Relaxed surfaces of Sc2AsTe (R-3m)

Miller indices refer to the conventional cell with roughly a = 4.0 Å, c = 59.8 Å. A slab's termination, or an adsorbate's site, needn't be the most stable one. Unless it was free, the lattice is the bulk crystal's, which may come from another functional.

A (10-14) slab (12 As, 24 Sc and 12 Te atoms), relaxed in r2SCAN with the first 28 atoms held:
48
Lattice="3.9785 0 0 0 20.5386 0 0 0 30.9447" pbc="T T F"
As 0 3.769 11.927
Sc 1.989 9.131 11.875
As 1.989 17.541 12.301
Sc 0 12.179 12.354
Sc 1.989 5.42 12.726
Sc 0 19.192 13.101
Te 0 7.531 13.42
Te 1.989 0.771 13.793
As 1.989 11.04 13.793
Te 0 14.549 14.166
Sc 0 2.888 14.486
Sc 1.989 16.66 14.86
Sc 0 9.901 15.233
As 1.989 4.539 15.285
Sc 1.989 12.949 15.712
As 0 18.311 15.66
Sc 0 6.191 16.084
Sc 1.989 19.962 16.459
Te 1.989 8.302 16.778
Te 0 1.541 17.151
As 0 11.811 17.151
Te 1.989 15.32 17.524
Sc 1.989 3.659 17.844
Sc 0 17.43 18.218
As 0 5.31 18.643
Sc 1.989 10.672 18.591
As 1.989 19.082 19.018
Sc 0 13.72 19.07
Te 0 13.007 7.435
Sc 1.989 15.034 8.377
As 0 16.791 8.88
Sc 1.989 11.585 9.167
Sc 1.989 18.389 9.838
Te 0 0.076 10.217
As 0 10.196 10.361
Te 1.989 13.813 10.933
Sc 1.989 2.043 11.334
Sc 0 15.931 11.536
Sc 1.989 6.919 19.408
Sc 0 0.268 19.611
Te 0 9.038 20.012
As 1.989 12.655 20.584
Te 1.989 2.236 20.728
Sc 0 4.461 21.107
Sc 0 11.266 21.778
As 1.989 6.059 22.064
Sc 0 7.816 22.567
Te 1.989 9.844 23.51

A (1 0 -1 10) slab (12 As, 24 Sc and 12 Te atoms), relaxed in r2SCAN:
48
Lattice="3.9785 0 0 0 23.0788 0 0 0 27.2829" pbc="T T F"
Sc 0 21.91 7.945
Te 0 1.573 8.28
As 0 5.472 8.813
Sc 1.989 3.727 8.857
Te 0 9.421 8.923
As 1.989 20.807 9.073
Sc 1.989 7.231 9.318
As 0 13.395 9.431
Sc 1.989 11.599 9.474
Te 0 17.337 9.704
Sc 1.989 15.248 9.928
Sc 1.989 0.271 10.355
Sc 0 20.213 10.806
Te 1.989 3.024 11.587
Sc 0 5.272 11.606
As 1.989 7.064 11.93
Sc 0 8.863 12.004
As 0 22.653 12.083
Te 1.989 11.068 12.21
Sc 0 13.306 12.194
As 1.989 15.088 12.55
Sc 0 16.924 12.64
Te 1.989 19.147 12.741
Sc 0 1.896 13.519
Sc 1.989 21.972 13.764
Te 0 4.722 14.542
Sc 1.989 6.944 14.643
As 0 8.78 14.733
Sc 1.989 10.562 15.089
Te 0 12.8 15.073
As 1.989 1.215 15.2
Sc 1.989 15.005 15.278
As 0 16.804 15.353
Sc 1.989 18.596 15.677
Te 0 20.844 15.696
Sc 1.989 3.655 16.477
Sc 0 0.518 16.928
Sc 0 8.62 17.355
Te 1.989 6.531 17.578
Sc 0 12.269 17.809
As 1.989 10.473 17.852
Sc 0 16.637 17.965
As 0 3.061 18.21
Te 1.989 14.447 18.36
Sc 0 20.141 18.426
As 1.989 18.396 18.47
Te 1.989 22.295 19.003
Sc 1.989 1.959 19.338

A (10-17) slab (12 As, 24 Sc and 12 Te atoms), relaxed in r2SCAN with the first 23 atoms held:
48
Lattice="3.9785 0 0 -1.9892 21.5722 0 0 0 29.4661" pbc="T T F"
Sc 0 19.373 12.069
Te 0 0 12.424
Sc 1.989 9.244 12.424
Sc 0 12.329 12.423
Sc 1.989 2.199 12.778
As 0 3.955 13.311
Sc 1.989 5.711 13.843
Te 0 14.952 13.845
As 1.989 11.428 14.022
Te 0 7.904 14.2
Sc 1.989 17.145 14.201
As 0 18.901 14.734
Sc 1.989 20.657 15.267
Te 1.989 1.284 15.621
Sc 0 10.528 15.622
Sc 1.989 13.613 15.62
Sc 0 3.483 15.975
As 1.989 5.239 16.508
Sc 0 6.995 17.04
Te 1.989 16.236 17.042
As 0 12.712 17.219
Te 1.989 9.188 17.397
Sc 0 18.429 17.399
Te 0 12.431 7.434
Sc 1.989 14.573 8.065
As 0 16.381 8.295
Sc 1.989 18.097 9
Te 0 20.341 9.005
Sc 1.989 11.297 9.363
Sc 0 0.895 9.792
As 1.989 2.683 10.04
Sc 0 4.477 10.759
As 0 10.161 10.773
Te 1.989 13.759 10.775
Te 1.989 6.567 10.942
Sc 0 15.937 11.047
As 1.989 17.654 11.578
As 1.989 20.139 18.053
Sc 1.989 0.368 18.253
Sc 0 14.792 18.732
Sc 1.989 11.82 18.892
Te 0 2.475 19.039
Sc 1.989 4.699 19.053
As 0 6.39 19.789
Sc 1.989 8.135 19.998
As 1.989 14.238 20.462
Te 0 10.247 20.798
Sc 0 12.95 21.417

A (1 0 -1 13) slab (24 As, 48 Sc and 24 Te atoms), relaxed in r2SCAN:
96
Lattice="7.9569 0 0 -1.9892 24.9728 0 0 0 25.9475" pbc="T T F"
As 0 24.339 7.459
Te 1.996 20.63 8.407
Te 5.961 20.63 8.407
Te 1.99 12.598 8.601
Te 5.968 12.599 8.602
As 1.988 16.652 8.625
As 5.969 16.652 8.624
Sc 1.989 1.615 8.666
Sc 5.967 1.572 8.686
Te 5.968 4.497 8.949
Te 1.989 4.55 8.913
As 1.989 8.595 8.946
As 5.968 8.589 8.921
Sc 0 14.862 8.873
Sc 3.979 14.863 8.874
Sc 0 18.568 8.885
Sc 3.979 18.557 8.895
Sc 0.004 6.824 9.133
Sc 3.975 6.824 9.133
Sc 1.887 23.579 9.107
Sc 6.07 23.579 9.107
Sc 0 10.43 9.215
Sc 3.979 10.43 9.215
As -0.008 1.123 10.275
As 3.987 1.123 10.276
Sc -0.005 3.702 11.171
Sc 3.984 3.702 11.171
Te 0 22.774 11.239
Te 3.979 22.782 11.179
Sc 1.985 16.9 11.375
Sc 5.972 16.9 11.375
Sc 2.004 20.558 11.398
Sc 5.953 20.558 11.398
As 0 18.727 11.512
As 3.978 18.711 11.522
Sc 5.968 8.81 11.716
Sc 1.99 12.434 11.703
Sc 5.967 12.431 11.708
Te -0.001 14.661 11.653
Te 3.98 14.663 11.653
Sc 1.989 8.813 11.753
As 0 10.628 11.833
As 3.979 10.628 11.833
Te -0.001 6.585 11.931
Te 3.98 6.585 11.931
Sc 1.989 0.726 12.034
Sc 5.968 0.725 12.041
As 1.989 3.219 12.971
As 5.968 3.215 12.977
Sc 1.989 5.708 13.906
Sc 5.968 5.708 13.913
Te 1.988 24.821 14.016
Te 5.969 24.821 14.017
As 1.989 20.779 14.114
As 5.968 20.778 14.114
Sc 0.001 18.976 14.24
Sc 3.978 18.973 14.245
Sc 0 22.596 14.231
Sc 3.979 22.594 14.194
Te 1.988 16.744 14.295
Te 5.969 16.746 14.295
As 1.989 12.696 14.426
As 5.968 12.68 14.435
Sc 0.015 10.849 14.549
Sc 3.964 10.849 14.549
Sc -0.004 14.506 14.573
Sc 3.983 14.506 14.572
Te 5.968 8.632 14.708
Sc 0.005 2.731 14.776
Sc 3.973 2.731 14.776
Te 1.989 8.624 14.768
As 0.008 5.31 15.672
As 3.97 5.311 15.672
Sc 1.989 20.977 16.733
Sc 5.968 20.977 16.733
Sc -0.103 7.828 16.841
Sc 4.081 7.828 16.841
Sc 1.993 24.582 16.814
Sc 5.964 24.582 16.814
Te 1.989 1.937 16.999
Te 5.968 1.883 17.035
As 0 22.818 17.026
As 3.978 22.811 17.002
Sc 1.989 12.849 17.053
Sc 5.968 12.839 17.062
Sc 1.989 16.544 17.074
Sc 5.968 16.544 17.074
Sc 5.967 4.819 17.282
Sc 1.989 4.861 17.261
As -0.001 14.754 17.323
As 3.98 14.755 17.323
Te 0 18.808 17.346
Te 3.978 18.809 17.347
Te 0.007 10.776 17.541
Te 3.971 10.776 17.541
As 5.967 7.067 18.489
